Relaxed structures: P63/mcm Zr5Al3C(10-11) on Fm-3m Au(111)

2 cells of Zr5Al3C(10-11) on 21 of Au(111), with [2-1-1-3] along [3-41]; the film is strained by +4.8% and −3.1% in the plane and −0.4% along its normal. The learned potential PET-MAD placed the film on the substrate, for up to three pairs of terminations. DFT then relaxed up to 6 Å on each side of the interface, with the rest of the substrate held and the rest of the film rigid, and the same atoms of each slab alone.

The interface (36 Al, 105 Au, 12 C and 60 Zr atoms), relaxed in r2SCAN+rVV10:
213
Lattice="-2.9074 10.0714 0 -13.0831 -7.5535 0 0 0 38.4" pbc="T T F"
Au -13.082 -5.878 7.351
Au -11.628 -3.36 7.351
Au -8.721 -3.36 7.351
Au -13.082 -0.842 7.351
Au -10.174 -0.842 7.351
Au -7.267 -0.842 7.351
Au -4.359 -0.842 7.351
Au -14.535 1.676 7.351
Au -11.628 1.676 7.351
Au -8.721 1.676 7.351
Au -5.813 1.676 7.351
Au -2.906 1.676 7.351
Au -13.082 4.194 7.351
Au -10.174 4.194 7.351
Au -7.267 4.194 7.351
Au -4.359 4.194 7.351
Au -1.452 4.194 7.351
Au -8.721 6.711 7.351
Au -5.813 6.711 7.351
Au -2.906 6.711 7.351
Au -4.359 9.229 7.351
Au -11.629 -5.04 9.779
Au -13.083 -2.522 9.779
Au -10.176 -2.522 9.779
Au -7.268 -2.522 9.779
Au -14.537 -0.004 9.779
Au -11.629 -0.004 9.779
Au -8.722 -0.004 9.779
Au -5.814 -0.004 9.779
Au -2.907 -0.004 9.779
Au -13.083 2.514 9.779
Au -10.176 2.514 9.779
Au -7.268 2.514 9.779
Au -4.361 2.514 9.779
Au -1.454 2.514 9.779
Au -11.629 5.032 9.779
Au -8.722 5.032 9.779
Au -5.814 5.032 9.779
Au -2.907 5.032 9.779
Au -7.268 7.55 9.779
Au -4.361 7.55 9.779
Au -2.907 10.067 9.779
Au -11.629 -6.714 12.15
Au -13.083 -4.196 12.15
Au -10.176 -4.196 12.15
Au -7.268 -4.196 12.15
Au -14.537 -1.679 12.15
Au -11.629 -1.679 12.15
Au -8.722 -1.679 12.15
Au -5.815 -1.679 12.15
Au -2.907 -1.679 12.15
Au -13.083 0.839 12.15
Au -10.176 0.839 12.15
Au -7.268 0.839 12.15
Au -4.361 0.839 12.15
Au -1.454 0.839 12.15
Au -11.629 3.357 12.15
Au -8.722 3.357 12.15
Au -5.815 3.357 12.15
Au -2.907 3.357 12.15
Au -7.268 5.875 12.15
Au -4.361 5.875 12.15
Au -2.907 8.393 12.15
Au -13.113 -0.864 14.39
Au -4.375 -0.819 14.398
Au -5.82 1.673 14.441
Au -8.548 6.626 14.447
Au -5.666 6.784 14.446
Au -13.019 -5.88 14.501
Au -10.152 -5.795 14.531
Au -1.455 -0.794 14.517
Au -14.574 1.62 14.511
Au -11.626 1.742 14.52
Au -2.856 1.715 14.535
Au -7.356 4.06 14.481
Au -1.493 4.142 14.511
Au -11.643 -3.293 14.594
Au -8.761 -3.338 14.553
Au -10.102 -0.869 14.624
Au -7.252 -0.785 14.565
Au -8.819 1.665 14.619
Au -4.366 4.207 14.717
Au -10.235 4.287 14.65
Au -2.929 6.715 14.86
Au -7.002 -2.694 16.595
Au -14.198 -1.861 16.75
Au -11.839 -0.113 16.666
Au -4.35 0.797 16.678
Au -6.42 5.401 16.66
Au -3.974 -2.012 16.809
Au -13.199 2.562 16.754
Au -11.523 -4.912 16.887
Au -1.251 2.015 16.931
Au -3.054 9.405 16.94
Au -6.291 2.73 16.978
Au -9.067 3.382 17.036
Au -8.247 0.47 17.12
Au -3.477 3.543 17.422
Au -11.46 4.778 17.483
Au -9.655 -1.898 17.567
Au -4.274 7.037 17.641
Zr -14.129 0.441 18.344
Zr -6.042 -0.779 18.361
Au -10.792 1.442 18.544
Au -2.717 -0.094 18.596
Au -13.223 -3.49 18.702
Au -8.257 5.587 18.735
Al -2.611 5.489 18.784
Al -7.741 -3.267 18.866
Al -11.663 -1.204 19.014
Zr -12.736 -6.572 19.144
Al -4.794 1.796 19.064
Al -12.776 3.042 19.185
Zr -5.396 4.739 19.202
Zr -10.466 -4.015 19.305
Zr -7.715 2.205 19.311
Al -6.503 7.523 19.316
Zr -2.293 2.645 20.165
Zr -10.289 3.972 20.208
Zr -8.986 -0.704 20.253
C -1.489 0.497 20.256
C -9.604 1.763 20.307
Zr -3.833 8.128 20.295
Zr -13.832 -1.505 20.816
Zr -5.949 -2.644 20.943
Al -12.688 -4.351 21.145
Al -6.424 0.242 21.08
Al -14.371 1.478 21.064
Al -7.59 4.54 21.109
Zr -3.528 -0.348 21.346
Zr -11.517 0.89 21.325
Al -8.61 -3.568 21.519
Al -3.498 5.235 21.451
Zr -5.225 2.932 21.629
Zr -10.321 -5.87 21.678
C -9.818 -0.246 22.349
Zr -0.606 0.522 22.361
Zr -8.617 1.771 22.396
C -4.723 8.592 22.36
Zr -10.991 -2.278 22.494
Zr -5.888 6.557 22.452
Zr -1.353 4.191 23.074
Zr -9.345 5.432 23.099
Al -3.041 1.879 23.154
Al -11.04 3.117 23.174
Zr -8.12 -1.388 23.466
Al -13.195 -0.722 23.547
Zr -3.029 7.417 23.464
Al -5.184 -2.003 23.6
Al -12 -4.999 23.825
Zr -5.667 0.949 23.756
Zr -13.672 2.233 23.769
Al -6.899 3.815 23.805
Zr -2.679 -1.004 24.487
Zr -10.675 0.255 24.487
C -10.023 -2.05 24.582
C -4.935 6.763 24.582
Zr -9.372 -4.353 24.679
Zr -4.284 4.459 24.679
Al -8.043 0.928 25.315
Al -2.955 9.74 25.315
Zr -1.306 2.426 25.353
Zr -9.301 3.685 25.353
Al -6.859 -3.398 25.605
Al -1.771 5.415 25.605
Zr -11.926 -2.706 25.699
Zr -6.838 6.107 25.699
Al -3.925 1.573 26.01
Al -11.92 2.832 26.01
Zr -5.699 -0.684 26.093
Zr -13.695 0.575 26.093
Zr -9.073 -1.846 26.696
Zr -3.985 6.966 26.696
Zr -11.418 -5.892 26.826
C -10.236 -3.87 26.782
Zr -6.33 2.92 26.826
C -5.148 4.942 26.782
Zr -1.738 0.471 27.482
Zr -9.733 1.73 27.482
Al -3.489 -1.799 27.653
Al -11.484 -0.54 27.653
Zr -3.458 3.787 27.874
Zr -11.453 5.046 27.874
Al -13.646 -4.33 27.994
Al -8.558 4.483 27.994
Al -7.389 0.148 28.19
Al -15.384 1.407 28.19
Zr -6.195 -2.6 28.282
Zr -14.19 -1.341 28.282
C -10.478 -5.711 28.905
Zr -11.117 -3.374 28.854
C -5.39 3.101 28.905
Zr -6.029 5.438 28.854
Zr -4.697 0.772 28.995
Zr -12.692 2.031 28.995
Zr -9.642 -0.14 29.823
Zr -4.554 8.672 29.823
Zr -12.422 -6.353 29.895
Zr -7.334 2.459 29.895
Al -8.507 -2.816 29.953
Al -2.21 1.814 29.993
Al -10.206 3.073 29.993
Al -3.419 5.997 29.953
Al -4.321 -2.154 30.304
Al -12.316 -0.895 30.304
Zr -14.098 -3.205 30.52
Zr -9.01 5.608 30.52
Zr -4.587 3.173 30.913
Zr -12.583 4.432 30.913
Zr -6.629 -0.582 31.017
Zr -14.624 0.677 31.017
C -5.769 1.329 31.028
C -13.764 2.588 31.028

The strained slab of P63/mcm Zr5Al3C(10-11) alone (36 Al, 12 C and 60 Zr atoms), relaxed in r2SCAN+rVV10:
108
Lattice="-2.9074 10.0714 0 -13.0831 -7.5535 0 0 0 25.6" pbc="T T F"
Zr -5.913 -1.056 6.679
Zr -13.908 0.201 6.678
Al -7.781 -3.308 6.821
Al -2.694 5.507 6.82
Zr -10.338 -4.312 7.126
Al -4.86 1.547 7.105
Al -12.856 2.804 7.106
Zr -5.25 4.5 7.124
Zr -12.784 -6.754 7.228
Zr -7.696 2.059 7.228
Al -11.635 -1.751 7.526
Al -6.548 7.06 7.527
C -1.604 0.363 8.069
C -9.599 1.621 8.07
Zr -9.019 -0.734 8.244
Zr -2.335 2.517 8.173
Zr -10.331 3.775 8.173
Zr -3.932 8.08 8.243
Al -12.695 -4.213 8.747
Al -7.607 4.601 8.745
Zr -6.026 -2.595 8.927
Zr -14.02 -1.338 8.926
Zr -3.532 -0.395 9.128
Al -6.49 0.243 9.093
Zr -11.527 0.863 9.128
Al -14.485 1.501 9.093
Al -8.682 -3.628 9.392
Al -3.594 5.185 9.391
Zr -10.389 -5.902 9.559
Zr -5.302 2.91 9.559
C -9.823 -0.248 10.28
Zr -0.64 0.504 10.299
Zr -8.635 1.763 10.3
C -4.736 8.565 10.279
Zr -10.997 -2.301 10.424
Zr -5.909 6.511 10.424
Zr -1.304 4.169 10.901
Zr -9.299 5.427 10.9
Al -3.029 1.853 11.035
Al -11.024 3.112 11.035
Zr -8.115 -1.425 11.39
Zr -3.028 7.388 11.39
Al -5.182 -2.026 11.56
Al -13.178 -0.766 11.558
Al -12.005 -5.004 11.722
Zr -5.657 0.988 11.705
Zr -13.652 2.247 11.705
Al -6.917 3.808 11.722
Zr -2.674 -1.049 12.401
Zr -10.669 0.21 12.401
C -10.017 -2.096 12.496
C -4.929 6.717 12.496
Zr -9.366 -4.399 12.593
Zr -4.278 4.413 12.593
Al -8.037 0.882 13.229
Al -2.95 9.694 13.229
Zr -1.301 2.38 13.267
Zr -9.296 3.639 13.267
Al -6.853 -3.443 13.519
Al -1.766 5.369 13.519
Zr -11.921 -2.752 13.613
Zr -6.833 6.061 13.613
Al -3.92 1.527 13.924
Al -11.915 2.786 13.924
Zr -5.694 -0.729 14.007
Zr -13.689 0.529 14.007
Zr -9.068 -1.892 14.61
Zr -3.98 6.92 14.61
Zr -11.413 -5.938 14.74
C -10.23 -3.916 14.696
Zr -6.325 2.875 14.74
C -5.143 4.896 14.696
Zr -1.732 0.425 15.396
Zr -9.727 1.684 15.396
Al -3.483 -1.845 15.567
Al -11.479 -0.586 15.567
Zr -3.452 3.741 15.788
Zr -11.448 5 15.788
Al -13.64 -4.375 15.908
Al -8.553 4.437 15.908
Al -7.384 0.103 16.104
Al -15.379 1.362 16.104
Zr -6.189 -2.646 16.196
Zr -14.185 -1.387 16.196
C -10.473 -5.757 16.819
Zr -11.111 -3.42 16.768
C -5.385 3.056 16.819
Zr -6.023 5.392 16.768
Zr -4.692 0.727 16.909
Zr -12.687 1.985 16.909
Zr -9.637 -0.186 17.736
Zr -4.549 8.627 17.736
Zr -12.417 -6.399 17.809
Zr -7.329 2.413 17.809
Al -8.502 -2.862 17.866
Al -2.205 1.768 17.907
Al -10.2 3.027 17.907
Al -3.414 5.951 17.866
Al -4.316 -2.2 18.218
Al -12.311 -0.941 18.218
Zr -14.093 -3.251 18.434
Zr -9.005 5.562 18.434
Zr -4.582 3.127 18.827
Zr -12.577 4.386 18.827
Zr -6.623 -0.627 18.931
Zr -14.619 0.632 18.931
C -5.764 1.283 18.942
C -13.759 2.542 18.942

The interface (36 Al, 105 Au, 12 C and 60 Zr atoms), relaxed in r2SCAN+rVV10:
213
Lattice="-2.9074 10.0714 0 -13.0831 -7.5535 0 0 0 38.4" pbc="T T F"
Au -13.082 -5.878 7.324
Au -11.628 -3.36 7.324
Au -8.721 -3.36 7.324
Au -13.082 -0.842 7.324
Au -10.174 -0.842 7.324
Au -7.267 -0.842 7.324
Au -4.359 -0.842 7.324
Au -14.535 1.676 7.324
Au -11.628 1.676 7.324
Au -8.721 1.676 7.324
Au -5.813 1.676 7.324
Au -2.906 1.676 7.324
Au -13.082 4.194 7.324
Au -10.174 4.194 7.324
Au -7.267 4.194 7.324
Au -4.359 4.194 7.324
Au -1.452 4.194 7.324
Au -8.721 6.711 7.324
Au -5.813 6.711 7.324
Au -2.906 6.711 7.324
Au -4.359 9.229 7.324
Au -11.629 -5.04 9.752
Au -13.083 -2.522 9.752
Au -10.176 -2.522 9.752
Au -7.268 -2.522 9.752
Au -14.537 -0.004 9.752
Au -11.629 -0.004 9.752
Au -8.722 -0.004 9.752
Au -5.814 -0.004 9.752
Au -2.907 -0.004 9.752
Au -13.083 2.514 9.752
Au -10.176 2.514 9.752
Au -7.268 2.514 9.752
Au -4.361 2.514 9.752
Au -1.454 2.514 9.752
Au -11.629 5.032 9.752
Au -8.722 5.032 9.752
Au -5.814 5.032 9.752
Au -2.907 5.032 9.752
Au -7.268 7.55 9.752
Au -4.361 7.55 9.752
Au -2.907 10.067 9.752
Au -11.629 -6.714 12.123
Au -13.083 -4.196 12.123
Au -10.176 -4.196 12.123
Au -7.268 -4.196 12.123
Au -14.537 -1.679 12.123
Au -11.629 -1.679 12.123
Au -8.722 -1.679 12.123
Au -5.815 -1.679 12.123
Au -2.907 -1.679 12.123
Au -13.083 0.839 12.123
Au -10.176 0.839 12.123
Au -7.268 0.839 12.123
Au -4.361 0.839 12.123
Au -1.454 0.839 12.123
Au -11.629 3.357 12.123
Au -8.722 3.357 12.123
Au -5.815 3.357 12.123
Au -2.907 3.357 12.123
Au -7.268 5.875 12.123
Au -4.361 5.875 12.123
Au -2.907 8.393 12.123
Au -8.931 -3.32 14.326
Au -5.858 -3.305 14.343
Au -2.973 1.772 14.339
Au -13.218 -5.922 14.386
Au -7.025 -0.612 14.478
Au -14.658 1.579 14.462
Au -8.751 1.746 14.454
Au -12.924 3.732 14.482
Au -1.369 4.217 14.475
Au -10.1 4.292 14.472
Au -7.212 4.379 14.491
Au -11.779 1.103 14.622
Au -5.806 1.856 14.579
Au -4.339 4.304 14.61
Au -2.906 6.686 14.559
Au -5.738 6.789 14.595
Au -12.226 -1.687 14.709
Au -4.22 -0.76 14.73
Au -4.348 9.185 15.082
Au -9.723 -0.783 15.175
Au -11.383 -4.091 15.46
Au -13.875 -0.405 16.33
Au -7.485 -2.439 16.474
Au -8.933 -4.907 16.597
Au -10.52 2.601 16.609
Au -11.855 -6.691 16.669
Au -7.574 7.171 16.706
Au -7.628 2.938 16.772
Au -2.768 1.123 16.892
Au -2.62 4.883 16.9
Au -13.764 -4.633 17.025
Au -4.911 3.023 17.038
Au -7.952 0.149 17.312
Au -5.199 0.014 17.4
Au -2.787 8.608 17.499
Au -9.266 5.086 17.575
Au -12.289 -2.364 17.668
Zr -10.796 -0.107 17.731
Au -12.852 1.746 17.742
Zr -2.663 -1.493 17.765
Au -6.505 5.129 18.225
Au -11.058 -4.719 18.327
Al -0.94 0.868 18.56
Au -9.109 -2.647 18.726
Al -9.132 2.188 18.673
Au -4.045 6.263 18.765
Zr -6.121 -2.213 19.107
Zr -14.163 -0.831 19.153
Zr -3.158 2.81 19.21
C -2.198 4.834 19.217
Zr -11.347 3.961 19.335
C -7.302 -4.062 19.359
Zr -6.444 1.673 19.381
Zr -14.478 2.793 19.709
Al -8.499 -0.437 19.844
Al -3.458 8.357 20.037
Zr -13.485 -4.054 20.156
Al -4.234 -0.109 20.159
Al -12.199 1.102 20.326
Zr -11.148 -1.635 20.418
Al -5.5 4.191 20.385
Zr -8.455 4.676 20.359
Zr -6.123 7.23 20.462
Al -10.631 -4.745 20.702
C -2.286 2.87 21.301
Zr -8.106 -3.683 21.408
Zr -1.705 0.556 21.415
C -10.362 4.078 21.38
Zr -3.001 5.129 21.397
Zr -9.681 1.776 21.457
Zr -6.541 -0.274 21.925
Zr -14.57 0.938 22.042
Al -5.451 -3.056 22.104
Al -13.424 -1.801 22.076
Al -7.114 2.683 22.205
Al -12.258 -6.144 22.329
Zr -4.233 2.143 22.332
Zr -12.255 3.346 22.434
Al -9.276 -1.022 22.614
Al -4.243 7.763 22.664
Zr -5.998 5.488 22.833
Zr -11.075 -3.256 22.895
Zr -1.353 3.034 23.426
Zr -9.346 4.273 23.447
C -2.57 1.02 23.5
C -10.543 2.246 23.524
Zr -3.733 -1.011 23.624
Zr -11.714 0.222 23.629
Zr -7.09 -2.17 24.209
Zr -2.002 6.643 24.209
Al -8.858 -4.433 24.252
Al -3.77 4.379 24.252
Zr -0.865 -0.147 24.602
Zr -8.86 1.112 24.602
Al -5.931 0.545 24.696
Al -13.927 1.804 24.696
Zr -11.481 -5.28 24.948
Zr -6.393 3.532 24.948
Al -12.742 -2.523 24.983
Al -7.654 6.29 24.983
Zr -3.42 1.5 25.622
Zr -11.415 2.758 25.622
C -2.768 -0.806 25.717
C -10.763 0.453 25.717
Zr -10.112 -1.85 25.814
Zr -5.024 6.962 25.814
Al -0.797 2.182 26.372
Al -8.793 3.44 26.372
Zr -7.132 -3.845 26.515
Zr -2.044 4.968 26.515
Zr -4.68 -1.48 26.838
Al -7.598 -0.906 26.807
Zr -12.676 -0.221 26.838
Al -2.51 7.907 26.807
Al -9.713 -4.812 27.144
Al -4.625 4 27.144
Zr -6.522 1.785 27.283
Zr -14.517 3.044 27.283
Zr -1.81 -0.594 27.787
Zr -9.805 0.665 27.787
Zr -12.151 -3.447 27.893
C -10.966 -1.419 27.894
Zr -7.064 5.365 27.893
C -5.878 7.393 27.894
Zr -2.295 2.902 28.621
Zr -10.29 4.16 28.621
Al -4.216 0.732 28.713
Al -12.211 1.991 28.713
Zr -9.265 -2.546 28.996
Zr -4.177 6.266 28.996
Al -6.34 -3.194 29.245
Al -14.335 -1.935 29.245
Zr -6.696 -0.314 29.497
Zr -14.691 0.945 29.497
Al -13.19 -6.443 29.638
Al -8.102 2.37 29.638
Zr -10.434 -5.462 29.93
Zr -11.726 -1.009 29.904
Zr -5.346 3.35 29.93
Zr -6.638 7.804 29.904
C -11.173 -3.343 30.1
C -6.085 5.469 30.1
Al -9.219 0.043 30.696
Al -4.131 8.855 30.696
Zr -13.052 -3.871 30.944
Zr -7.964 4.941 30.944
Zr -2.627 1.255 30.957
Zr -10.622 2.514 30.957
Al -2.85 4.217 31.045
Al -10.845 5.476 31.045

The strained slab of P63/mcm Zr5Al3C(10-11) alone (36 Al, 12 C and 60 Zr atoms), relaxed in r2SCAN+rVV10:
108
Lattice="-2.9074 10.0714 0 -13.0831 -7.5535 0 0 0 25.6" pbc="T T F"
Zr -2.954 -0.638 6.438
Zr -10.951 0.622 6.438
Al -0.862 1.119 6.718
Al -8.858 2.378 6.718
C -7.097 -4.063 7.43
Zr -6.18 -2.153 7.387
Zr -14.175 -0.894 7.387
Zr -3.16 2.7 7.394
Zr -11.155 3.959 7.394
C -2.009 4.749 7.43
Al -8.571 -0.31 7.671
Zr -6.35 1.495 7.653
Zr -14.344 2.752 7.653
Al -3.483 8.502 7.672
Al -10.632 -4.743 8.41
Zr -13.512 -4.064 8.377
Zr -11.016 -1.574 8.444
Al -5.543 4.071 8.41
Zr -8.424 4.749 8.376
Zr -5.929 7.24 8.444
Al -4.375 -0.264 8.755
Al -12.37 0.993 8.756
Zr -8.121 -3.721 9.394
C -2.346 2.825 9.435
C -10.341 4.084 9.435
Zr -3.033 5.092 9.394
Zr -1.753 0.517 9.508
Zr -9.748 1.776 9.508
Zr -6.863 -0.239 10.034
Zr -14.858 1.02 10.034
Al -5.42 -2.922 10.093
Al -13.415 -1.663 10.093
Al -12.257 -6.096 10.252
Al -7.169 2.717 10.253
Zr -4.297 2.139 10.492
Zr -12.292 3.398 10.492
Zr -11.132 -3.343 10.807
Al -9.429 -1.073 10.792
Zr -6.044 5.469 10.807
Al -4.341 7.74 10.792
Zr -1.384 3.029 11.495
Zr -9.38 4.288 11.495
C -2.601 1.002 11.585
C -10.596 2.26 11.585
Zr -3.79 -1.008 11.712
Zr -11.785 0.251 11.712
Al -8.892 -4.431 12.299
Zr -7.124 -2.167 12.256
Al -3.804 4.382 12.299
Zr -2.036 6.646 12.256
Zr -0.899 -0.145 12.649
Zr -8.894 1.114 12.649
Al -5.965 0.547 12.743
Al -13.961 1.806 12.743
Zr -11.515 -5.278 12.995
Al -12.776 -2.52 13.03
Zr -6.427 3.535 12.995
Al -7.688 6.292 13.03
Zr -3.454 1.502 13.669
Zr -11.449 2.761 13.669
C -2.802 -0.803 13.764
C -10.797 0.456 13.764
Zr -10.146 -1.848 13.861
Zr -5.058 6.965 13.861
Al -0.831 2.184 14.419
Al -8.826 3.443 14.419
Zr -7.166 -3.842 14.562
Zr -2.078 4.971 14.562
Zr -4.714 -1.477 14.885
Al -7.632 -0.903 14.854
Zr -12.71 -0.218 14.885
Al -2.544 7.909 14.854
Al -9.747 -4.809 15.191
Al -4.659 4.003 15.191
Zr -6.556 1.788 15.33
Zr -14.551 3.046 15.33
Zr -1.844 -0.592 15.834
Zr -9.839 0.667 15.834
Zr -12.185 -3.444 15.941
C -10.999 -1.417 15.941
Zr -7.098 5.368 15.941
C -5.912 7.396 15.941
Zr -2.329 2.904 16.668
Zr -10.324 4.163 16.668
Al -4.25 0.735 16.76
Al -12.245 1.994 16.76
Zr -9.299 -2.543 17.043
Zr -4.211 6.269 17.043
Al -6.374 -3.191 17.292
Al -14.369 -1.933 17.292
Zr -6.73 -0.311 17.544
Zr -14.725 0.947 17.544
Al -13.224 -6.44 17.685
Al -8.136 2.372 17.685
Zr -10.468 -5.459 17.977
Zr -11.76 -1.006 17.951
Zr -5.38 3.353 17.977
Zr -6.672 7.806 17.951
C -11.207 -3.341 18.147
C -6.119 5.472 18.147
Al -9.253 0.045 18.743
Al -4.165 8.858 18.743
Zr -13.086 -3.868 18.991
Zr -2.661 1.257 19.004
Zr -10.656 2.516 19.004
Zr -7.998 4.944 18.991
Al -7.972 -4.593 19.092
Al -2.884 4.219 19.092

The interface (36 Al, 105 Au, 12 C and 60 Zr atoms), relaxed in r2SCAN+rVV10:
213
Lattice="-2.9074 10.0714 0 -13.0831 -7.5535 0 0 0 38.4" pbc="T T F"
Au -13.082 -5.878 7.277
Au -11.628 -3.36 7.277
Au -8.721 -3.36 7.277
Au -13.082 -0.842 7.277
Au -10.174 -0.842 7.277
Au -7.267 -0.842 7.277
Au -4.359 -0.842 7.277
Au -14.535 1.676 7.277
Au -11.628 1.676 7.277
Au -8.721 1.676 7.277
Au -5.813 1.676 7.277
Au -2.906 1.676 7.277
Au -13.082 4.194 7.277
Au -10.174 4.194 7.277
Au -7.267 4.194 7.277
Au -4.359 4.194 7.277
Au -1.452 4.194 7.277
Au -8.721 6.711 7.277
Au -5.813 6.711 7.277
Au -2.906 6.711 7.277
Au -4.359 9.229 7.277
Au -11.629 -5.04 9.705
Au -13.083 -2.522 9.705
Au -10.176 -2.522 9.705
Au -7.268 -2.522 9.705
Au -14.537 -0.004 9.705
Au -11.629 -0.004 9.705
Au -8.722 -0.004 9.705
Au -5.814 -0.004 9.705
Au -2.907 -0.004 9.705
Au -13.083 2.514 9.705
Au -10.176 2.514 9.705
Au -7.268 2.514 9.705
Au -4.361 2.514 9.705
Au -1.454 2.514 9.705
Au -11.629 5.032 9.705
Au -8.722 5.032 9.705
Au -5.814 5.032 9.705
Au -2.907 5.032 9.705
Au -7.268 7.55 9.705
Au -4.361 7.55 9.705
Au -2.907 10.067 9.705
Au -11.629 -6.714 12.076
Au -13.083 -4.196 12.076
Au -10.176 -4.196 12.076
Au -7.268 -4.196 12.076
Au -14.537 -1.679 12.076
Au -11.629 -1.679 12.076
Au -8.722 -1.679 12.076
Au -5.815 -1.679 12.076
Au -2.907 -1.679 12.076
Au -13.083 0.839 12.076
Au -10.176 0.839 12.076
Au -7.268 0.839 12.076
Au -4.361 0.839 12.076
Au -1.454 0.839 12.076
Au -11.629 3.357 12.076
Au -8.722 3.357 12.076
Au -5.815 3.357 12.076
Au -2.907 3.357 12.076
Au -7.268 5.875 12.076
Au -4.361 5.875 12.076
Au -2.907 8.393 12.076
Au -13.159 -5.85 14.336
Au -7.055 -0.955 14.348
Au -1.622 -0.744 14.333
Au -8.76 1.868 14.343
Au -4.249 4.026 14.319
Au -8.694 -3.333 14.384
Au -10.378 -1.025 14.445
Au -7.26 4.265 14.377
Au -8.778 6.6 14.436
Au -2.939 6.631 14.404
Au -5.9 6.912 14.401
Au -14.278 -3.331 14.462
Au -13.157 -0.707 14.481
Au -11.558 1.739 14.461
Au -14.376 1.852 14.492
Au -5.831 1.616 14.623
Au -2.979 1.622 14.595
Au -12.952 4.267 14.585
Au -4.444 -0.9 15.332
Au -11.531 -3.56 15.408
Au -10.188 4.237 15.365
Au -8.544 0.027 16.283
Au -5.532 5.139 16.39
Au -3.066 8.564 16.367
Au -2.788 4.854 16.629
Au -12.117 -6.144 16.726
Au -7.587 2.863 16.708
Au -13.254 -1.925 16.998
Au -8.996 -3.711 17.052
Au -10.832 1.508 17.11
Au -8.142 6.864 17.068
Au -2.888 0.557 17.192
Au -10.557 -1.407 17.303
Au -5.983 0.432 17.377
Au -5.422 7.705 17.361
Au -13.743 1.438 17.463
Au -4.492 2.829 17.595
Au -12.248 3.781 17.627
Au -1.447 2.948 18.183
Au -9.537 4.478 18.191
Au -7.468 -1.757 18.358
Zr -11.557 -3.89 18.509
Au -2.443 6.926 18.48
C -12.644 -5.794 18.796
Zr -0.655 -0.207 18.828
Zr -6.651 4.96 18.792
Zr -8.626 1.04 18.9
C -7.642 3.013 18.871
Zr -4.366 -1.192 19.017
Zr -12.178 -0.056 19.102
Al -13.89 -2.403 19.514
Al -8.892 6.553 19.588
Al -3.029 1.355 19.745
Zr -3.556 4.427 19.737
Al -11.001 2.574 19.766
Zr -8.648 -4.431 19.865
Al -9.774 -1.687 19.855
Zr -13.885 3.113 19.916
Al -4.761 7.188 19.863
Zr -5.896 1.886 19.954
Zr -13.576 -5.302 20.888
C -15.784 2.441 20.905
Zr -8.528 3.51 20.94
C -7.779 1.198 20.962
Zr -7.174 -1.1 21.111
Zr -15.183 0.164 21.102
Al -10.882 -4.641 21.614
Zr -12.065 -1.903 21.555
Al -5.779 4.223 21.616
Zr -7.022 7.004 21.593
Al -4.62 -0.129 21.788
Al -12.614 1.084 21.802
Zr -1.746 -0.715 21.968
Zr -9.742 0.523 21.974
Al -1.749 4.858 22.146
Al -6.845 -3.953 22.199
Zr -3.49 2.593 22.313
Zr -11.489 3.83 22.339
Zr -14.837 2.669 23.019
C -8.071 -0.619 23.113
Zr -6.84 1.406 23.052
C -2.98 8.206 23.11
Zr -9.228 -2.658 23.183
Zr -4.131 6.166 23.181
Zr -12.613 -3.785 23.702
Zr -7.518 5.016 23.719
Al -1.266 1.489 23.813
Al -9.26 2.726 23.837
Zr -6.352 -1.789 24.164
Zr -14.347 -0.53 24.164
Al -11.418 -1.096 24.258
Al -6.33 7.716 24.258
Al -10.234 -5.423 24.544
Zr -3.885 0.632 24.509
Zr -11.88 1.891 24.509
Al -5.146 3.39 24.544
Zr -8.906 -0.142 25.184
Zr -3.819 8.671 25.184
C -8.255 -2.447 25.279
C -3.167 6.365 25.279
Zr -2.516 4.062 25.375
Zr -10.511 5.321 25.375
Zr -12.621 -5.525 26.05
Al -6.275 0.531 26.012
Al -14.27 1.789 26.012
Zr -7.533 3.287 26.05
Al -13.095 -2.514 26.217
Al -8.007 6.299 26.217
Zr -10.153 -3.125 26.383
Zr -5.065 5.688 26.383
Al -2.134 1.133 26.728
Al -10.129 2.392 26.728
Zr -3.929 -1.113 26.848
Zr -11.925 0.146 26.848
Zr -7.295 -2.256 27.369
Zr -2.207 6.557 27.369
C -8.475 -4.315 27.493
Zr -4.551 2.477 27.488
Zr -12.547 3.736 27.488
C -3.387 4.498 27.493
Zr -7.902 1.271 28.188
Zr -15.897 2.53 28.188
Al -9.672 -0.943 28.363
Al -4.584 7.87 28.363
Zr -1.701 3.353 28.641
Zr -9.696 4.612 28.641
Al -11.842 -4.878 28.712
Al -6.754 3.935 28.712
Zr -12.283 -2 28.833
Zr -7.195 6.812 28.833
Al -5.604 -0.418 29.068
Al -13.599 0.841 29.068
Zr -9.318 -3.846 29.545
Zr -4.23 4.966 29.545
Zr -2.866 0.399 29.619
Zr -10.861 1.658 29.619
C -3.603 2.555 29.693
C -11.599 3.814 29.693
Al -6.673 -2.891 30.264
Al -14.668 -1.632 30.264
Al -13.422 -6.2 30.641
Zr -7.995 -0.361 30.615
Zr -5.489 2.141 30.566
Al -8.334 2.613 30.641
Zr -13.484 3.4 30.566
Zr -2.907 8.452 30.615
Al -10.602 -1.264 30.947
Al -5.514 7.548 30.947
Zr -12.439 -3.563 31.105
Zr -7.351 5.249 31.105
